Relaxed surfaces of AuZnCu2Be (I4mm)

Miller indices refer to the conventional cell with roughly a = 3.0 Å, c = 14.1 Å. A slab's termination, or an adsorbate's site, needn't be the most stable one. Unless it was free, the lattice is the bulk crystal's, which may come from another functional.

A (001) slab (2 Au, 2 Be, 4 Cu and 2 Zn atoms), relaxed in r2SCAN with the first 5 atoms held:
10
Lattice="2.9054 0 0 0 2.9054 0 0 0 27.0555" pbc="T T F"
Zn 0 0 5.951
Cu 1.453 1.453 7.305
Cu 0 0 8.716
Be 1.453 1.453 9.856
Au 0 0 11.347
Zn 1.453 1.453 13.212
Cu 0 0 14.667
Cu 1.453 1.453 16.006
Be 0 0 17.307
Au 1.453 1.453 18.655

A (001) slab with C added as an adsorbate (10 Au, 10 Be, 1 C, 20 Cu and 10 Zn atoms), relaxed in r2SCAN with the first 25 atoms held:
51
Lattice="2.9054 5.8108 0 -5.8108 2.9054 0 0 0 27.0555" pbc="T T F"
Au -1.453 1.453 5.902
Au -4.358 4.358 5.902
Au -1.453 4.358 5.902
Au 1.453 4.358 5.902
Au -1.453 7.263 5.902
Be 0 0 7.252
Be -2.905 2.905 7.252
Be 0 2.905 7.252
Be -2.905 5.811 7.252
Be 0 5.811 7.252
Cu -1.453 1.453 8.553
Cu -4.358 4.358 8.553
Cu -1.453 4.358 8.553
Cu 1.453 4.358 8.553
Cu -1.453 7.263 8.553
Cu 0 0 9.894
Cu -2.905 2.905 9.894
Cu 0 2.905 9.894
Cu -2.905 5.811 9.894
Cu 0 5.811 9.894
Zn -1.453 1.453 11.347
Zn -4.358 4.358 11.347
Zn -1.453 4.358 11.347
Zn 1.453 4.358 11.347
Zn -1.453 7.263 11.347
Au -0.028 0.014 13.2
Au -2.919 2.877 13.2
Au 0.014 2.933 13.2
Au -2.877 5.797 13.2
Au 0 5.811 13.23
Be -1.428 1.5 14.729
Be -1.478 4.311 14.729
Be 1.5 4.333 14.729
Be -4.358 4.358 14.687
Be -1.5 7.288 14.729
Cu -0.043 0.041 15.86
Cu -2.946 2.862 15.86
Cu 0.041 2.949 15.86
Cu -2.862 5.77 15.86
Cu 0 5.811 15.858
Cu -4.358 4.358 17.136
Cu -1.508 1.544 17.315
Cu -1.397 4.267 17.315
Cu 1.544 4.413 17.315
Cu -1.544 7.208 17.315
Zn 0 5.811 18.62
Zn -0.009 0.071 18.794
Zn -2.976 2.897 18.794
Zn 0.071 2.914 18.794
Zn -2.897 5.74 18.794
C -4.358 4.358 19.185

A (001) slab with CO added as an adsorbate (10 Au, 10 Be, 1 C, 20 Cu, 1 O and 10 Zn atoms), relaxed in r2SCAN with the first 25 atoms held:
52
Lattice="2.9054 5.8108 0 -5.8108 2.9054 0 0 0 27.0555" pbc="T T F"
Au -1.453 1.453 5.902
Au -4.358 4.358 5.902
Au -1.453 4.358 5.902
Au 1.453 4.358 5.902
Au -1.453 7.263 5.902
Be 0 0 7.252
Be -2.905 2.905 7.252
Be 0 2.905 7.252
Be -2.905 5.811 7.252
Be 0 5.811 7.252
Cu -1.453 1.453 8.553
Cu -4.358 4.358 8.553
Cu -1.453 4.358 8.553
Cu 1.453 4.358 8.553
Cu -1.453 7.263 8.553
Cu 0 0 9.894
Cu -2.905 2.905 9.894
Cu 0 2.905 9.894
Cu -2.905 5.811 9.894
Cu 0 5.811 9.894
Zn -1.453 1.453 11.347
Zn -4.358 4.358 11.347
Zn -1.453 4.358 11.347
Zn 1.453 4.358 11.347
Zn -1.453 7.263 11.347
Au -5.81 2.904 13.163
Au -2.892 2.896 13.219
Au 0.009 2.917 13.218
Au -2.913 5.798 13.219
Au -0.011 5.819 13.218
Be -1.409 1.454 14.705
Be -4.353 4.315 14.706
Be -1.449 4.357 14.72
Be 1.45 4.395 14.705
Be -1.489 7.257 14.705
Cu -2.903 8.71 15.806
Cu -2.877 2.848 15.861
Cu 0.057 2.926 15.86
Cu -2.959 5.784 15.86
Cu -0.018 5.864 15.86
Cu -1.446 4.356 17.235
Cu -1.353 1.405 17.287
Cu -4.398 4.261 17.284
Cu 1.497 4.447 17.287
Cu -1.541 7.3 17.284
Zn -2.85 2.856 18.592
Zn 0.049 2.951 18.598
Zn -2.948 5.756 18.594
Zn -0.045 5.854 18.599
Zn -2.898 8.709 18.828
C -2.87 8.687 20.82
O -2.853 8.673 21.958

A (001) slab with CO added as an adsorbate (10 Au, 10 Be, 1 C, 20 Cu, 1 O and 10 Zn atoms), relaxed in r2SCAN with the first 25 atoms held:
52
Lattice="2.9054 5.8108 0 -5.8108 2.9054 0 0 0 27.0555" pbc="T T F"
Zn 0 0 5.951
Zn -2.905 2.905 5.951
Zn 0 2.905 5.951
Zn -2.905 5.811 5.951
Zn 0 5.811 5.951
Cu -1.453 1.453 7.305
Cu -4.358 4.358 7.305
Cu -1.453 4.358 7.305
Cu 1.453 4.358 7.305
Cu -1.453 7.263 7.305
Cu 0 0 8.716
Cu -2.905 2.905 8.716
Cu 0 2.905 8.716
Cu -2.905 5.811 8.716
Cu 0 5.811 8.716
Be -1.453 1.453 9.856
Be -4.358 4.358 9.856
Be -1.453 4.358 9.856
Be 1.453 4.358 9.856
Be -1.453 7.263 9.856
Au 0 0 11.347
Au -2.905 2.905 11.347
Au 0 2.905 11.347
Au -2.905 5.811 11.347
Au 0 5.811 11.347
Zn -4.358 4.358 13.145
Zn -1.482 1.481 13.224
Zn -1.423 4.329 13.224
Zn 1.481 4.387 13.224
Zn -1.481 7.234 13.224
Cu 0.035 0.079 14.662
Cu -2.985 2.941 14.662
Cu 0.08 2.87 14.662
Cu -2.941 5.731 14.662
Cu 0 5.811 14.67
Cu -1.476 1.502 15.963
Cu -1.429 4.308 15.963
Cu 1.502 4.381 15.963
Cu -1.503 7.239 15.963
Cu -4.358 4.357 16.174
Be 0 5.81 17.221
Be -0.004 0.022 17.268
Be -2.928 2.9 17.268
Be 0.023 2.908 17.268
Be -2.902 5.787 17.268
Au -1.489 1.465 18.598
Au -1.417 4.344 18.598
Au 1.466 4.392 18.599
Au -1.466 7.226 18.598
Au -4.358 4.356 18.79
C -4.359 4.334 20.801
O -4.359 4.313 21.936
